Relaxed structures: I-4 ZnGa2Se4(100) on F-43m GaAs(100)

1 cell of ZnGa2Se4(100) on 4 of GaAs(100), with [010] along [001]; the film is strained by +3.9% and +2.1% in the plane and −3.0% along its normal. The learned potential PET-MAD placed the film on the substrate, for up to three pairs of terminations. DFT then relaxed up to 6 Å on each side of the interface, with the rest of the substrate held and the rest of the film rigid, and the same atoms of each slab alone.

The interface (32 As, 46 Ga, 28 Se and 7 Zn atoms), relaxed in r2SCAN+rVV10:
113
Lattice="3.9949 3.9949 0 -7.9899 7.9899 0 0 0 56" pbc="T T F"
As 0.002 5.972 6.832
As -3.993 9.967 6.832
Ga -1.498 5.989 8.617
Ga 1.494 5.989 8.624
Ga -5.493 9.984 8.617
Ga -2.501 9.984 8.624
As -1.999 3.994 9.944
As 1.998 3.991 9.945
As -5.993 7.989 9.944
As -1.997 7.986 9.945
Ga 0 0.022 11.377
Ga -3.995 4.017 11.377
Ga -0.001 3.974 11.376
Ga -3.996 7.969 11.376
As 0 1.997 12.792
As -3.995 5.992 12.792
As 0 5.992 12.792
As -3.995 9.987 12.792
Ga -1.998 1.998 14.204
Ga 1.997 1.998 14.204
Ga -5.992 5.992 14.204
Ga -1.998 5.992 14.204
As -1.998 3.995 15.617
As 1.997 3.995 15.617
As -5.992 7.99 15.617
As -1.998 7.99 15.617
Ga 0 0 17.029
Ga -3.995 3.995 17.029
Ga 0 3.995 17.029
Ga -3.995 7.99 17.029
As 0 1.997 18.441
As -3.995 5.992 18.441
As 0 5.992 18.441
As -3.995 9.987 18.441
Ga -1.998 1.998 19.854
Ga 1.997 1.998 19.854
Ga -5.992 5.992 19.854
Ga -1.998 5.992 19.854
As -1.998 3.995 21.266
As 1.997 3.995 21.266
As -5.992 7.99 21.266
As -1.998 7.99 21.266
Ga 0 0 22.679
Ga -3.995 3.995 22.679
Ga 0 3.995 22.679
Ga -3.995 7.99 22.679
As 0.062 2.017 24.134
As -4.081 5.988 24.082
As 0.01 5.994 24.066
As -4.007 9.971 24.089
Ga -2.045 6.011 25.38
Ga 2.014 5.948 25.479
Ga -5.908 9.971 25.609
Ga -2.079 9.969 25.563
As -1.867 4.051 26.819
As -2.031 7.887 26.923
As 2.169 4.054 26.965
As -6.038 7.953 27.048
Ga -4.013 7.001 28.022
Ga 0.131 4.42 28.236
Ga -0.198 6.901 28.282
Ga 0.032 0.619 28.519
As -3.011 4.929 28.86
As -0.342 2.656 29.859
Se -4.213 10.697 30.081
Se -4.349 7.444 30.451
Ga 1.58 2.749 31.31
Ga -6.378 6.957 31.594
Zn -2.657 6.881 31.977
Se 1.625 4.888 32.626
Se -2.258 4.683 32.762
Se -6.273 8.927 32.987
Se -2.234 8.962 33.039
Zn -0.416 0.907 34.147
Ga -0.233 4.816 34.148
Ga -4.179 4.807 34.272
Se -4.279 6.927 35.443
Se -4.29 10.773 35.454
Se -0.377 2.905 35.632
Se -0.176 6.791 35.597
Ga 1.727 2.85 36.858
Ga -6.278 6.856 36.853
Zn -2.297 6.868 36.863
Se -2.284 4.755 38.136
Se 1.691 4.93 38.11
Se -6.191 8.852 38.256
Se -2.349 8.882 38.289
Zn -0.3 0.876 39.546
Ga -4.266 4.848 39.541
Ga -0.286 4.859 39.536
Se -4.301 6.928 40.793
Se -4.281 10.748 40.819
Se -0.199 6.854 40.939
Se -0.351 2.89 40.972
Ga 1.727 2.85 42.223
Ga -6.278 6.856 42.219
Zn -2.297 6.868 42.229
Se -2.284 4.755 43.502
Se 1.691 4.93 43.476
Se -6.201 8.859 43.626
Se -2.33 8.871 43.652
Zn -0.337 0.922 44.908
Ga -4.239 4.839 44.92
Ga -0.285 4.883 44.907
Se -4.384 6.894 46.146
Se -4.182 10.811 46.151
Se -0.205 6.85 46.349
Se -0.34 2.925 46.397
Ga 1.812 2.285 47.25
Zn -2.38 7.445 47.337
Ga -6.25 6.787 47.804
Se -6.324 8.841 49.037
Se -2.232 8.887 49.141

The strained slab of I-4 ZnGa2Se4(100) alone (14 Ga, 28 Se and 7 Zn atoms), relaxed in r2SCAN+rVV10:
49
Lattice="3.9949 3.9949 0 -7.9899 7.9899 0 0 0 33.6" pbc="T T F"
Se -4.322 6.795 7.21
Se -4.265 10.895 7.331
Ga -6.209 6.826 8.546
Zn -2.885 6.971 9.018
Ga 2.294 2.744 9.115
Se 1.637 4.903 9.944
Se -2.285 4.779 9.986
Se -6.256 8.751 10.204
Se -2.327 8.962 10.213
Ga -4.259 4.797 11.43
Ga -0.319 4.858 11.417
Zn -0.363 0.944 11.455
Se -4.298 6.892 12.684
Se -4.294 10.78 12.705
Se -0.182 6.826 12.838
Se -0.378 2.921 12.883
Ga 1.724 2.85 14.107
Ga -6.281 6.856 14.102
Zn -2.3 6.868 14.113
Se -2.286 4.755 15.386
Se 1.688 4.93 15.36
Se -6.194 8.851 15.506
Se -2.351 8.882 15.539
Zn -0.302 0.876 16.796
Ga -4.268 4.848 16.79
Ga -0.288 4.859 16.785
Se -4.304 6.928 18.042
Se -4.284 10.748 18.069
Se -0.354 2.89 18.222
Se -0.201 6.854 18.189
Ga 1.724 2.85 19.473
Ga -6.281 6.856 19.468
Zn -2.3 6.868 19.479
Se 1.688 4.93 20.725
Se -2.286 4.755 20.752
Se -6.203 8.859 20.875
Se -2.332 8.871 20.901
Zn -0.34 0.922 22.157
Ga -4.241 4.839 22.17
Ga -0.288 4.883 22.157
Se -4.386 6.894 23.396
Se -4.184 10.811 23.401
Se -0.342 2.925 23.647
Se -0.208 6.849 23.598
Ga 1.81 2.285 24.5
Zn -2.383 7.445 24.586
Ga -6.253 6.787 25.053
Se -6.326 8.841 26.287
Se -2.234 8.886 26.39

The interface (32 As, 46 Ga, 28 Se and 7 Zn atoms), relaxed in r2SCAN+rVV10:
113
Lattice="3.9949 3.9949 0 -7.9899 7.9899 0 0 0 56" pbc="T T F"
Ga 0.001 -0.001 7.193
Ga -3.994 3.994 7.193
As -0.006 2.286 7.288
As -0.003 5.702 7.288
As -4.001 6.281 7.288
As -3.998 9.697 7.288
Ga 1.994 1.995 8.796
Ga -2.001 5.99 8.796
Ga 1.993 5.991 8.795
Ga -2.002 9.986 8.795
As -2 3.992 10.243
As 1.999 3.991 10.242
As -5.995 7.987 10.243
As -1.996 7.986 10.242
Ga 0 0 11.651
Ga -3.995 3.995 11.651
Ga 0 3.995 11.651
Ga -3.995 7.99 11.651
As 0 1.997 13.063
As -3.995 5.992 13.063
As 0 5.992 13.063
As -3.995 9.987 13.063
Ga -1.998 1.998 14.476
Ga 1.997 1.998 14.476
Ga -5.992 5.992 14.476
Ga -1.998 5.992 14.476
As -1.998 3.995 15.888
As 1.997 3.995 15.888
As -5.992 7.99 15.888
As -1.998 7.99 15.888
Ga 0 0 17.3
Ga -3.995 3.995 17.3
Ga 0 3.995 17.3
Ga -3.995 7.99 17.3
As 0 1.997 18.713
As -3.995 5.992 18.713
As 0 5.992 18.713
As -3.995 9.987 18.713
Ga -1.998 1.998 20.125
Ga 1.997 1.998 20.125
Ga -5.992 5.992 20.125
Ga -1.998 5.992 20.125
As -1.998 3.995 21.538
As 1.997 3.995 21.538
As -5.992 7.99 21.538
As -1.998 7.99 21.538
Ga 0 3.995 22.948
Ga -3.998 4.003 22.958
Ga -3.995 7.991 22.957
Ga -3.993 11.972 22.96
As 0.017 1.997 24.359
As -4.018 5.999 24.365
As -0.021 5.989 24.359
As -3.978 9.979 24.378
Ga -1.999 2.002 25.76
Ga -2.035 6.012 25.795
Ga -5.97 9.974 25.804
Ga -1.995 9.976 25.843
As -2.288 3.976 27.294
As 2.281 4.016 27.297
As -6.229 8.008 27.291
As -1.725 7.964 27.278
Ga -0.004 4.003 27.38
Ga -3.974 7.947 27.994
Se -3.951 5.92 29.659
Se -3.919 10.187 29.665
Ga -5.901 6.054 30.965
Zn -2.415 6.183 31.403
Ga -5.472 9.911 31.394
Se -1.932 3.967 32.334
Se 1.963 4.105 32.278
Se -5.938 7.95 32.588
Se -1.966 8.175 32.593
Zn -0.068 0.123 33.818
Ga -3.887 4.006 33.807
Ga 0.032 4.051 33.771
Se -3.957 6.101 35.046
Se -3.96 9.968 35.066
Se -0.04 2.116 35.236
Se 0.158 6.02 35.196
Ga -5.945 6.052 36.465
Zn -1.964 6.065 36.475
Ga -5.93 10.037 36.47
Se -1.95 3.951 37.749
Se 2.024 4.126 37.722
Se -5.858 8.048 37.868
Se -2.015 8.079 37.902
Ga 0.048 4.055 39.148
Zn 0.034 0.072 39.158
Ga -3.932 4.044 39.153
Se -3.968 6.124 40.405
Se -3.948 9.944 40.432
Se -0.018 2.086 40.585
Se 0.135 6.05 40.551
Ga -5.945 6.052 41.831
Zn -1.964 6.065 41.841
Ga -5.93 10.037 41.836
Se -1.95 3.951 43.114
Se 2.024 4.126 43.088
Se -5.867 8.055 43.238
Se -1.996 8.067 43.264
Zn -0.004 0.118 44.52
Ga -3.905 4.035 44.532
Ga 0.048 4.079 44.52
Se -4.05 6.09 45.759
Se -3.848 10.007 45.764
Se -0.006 2.121 46.01
Se 0.128 6.046 45.961
Zn -2.047 6.641 46.949
Ga -5.844 9.471 46.862
Ga -5.917 5.983 47.416
Se -5.99 8.038 48.649
Se -1.898 8.083 48.753
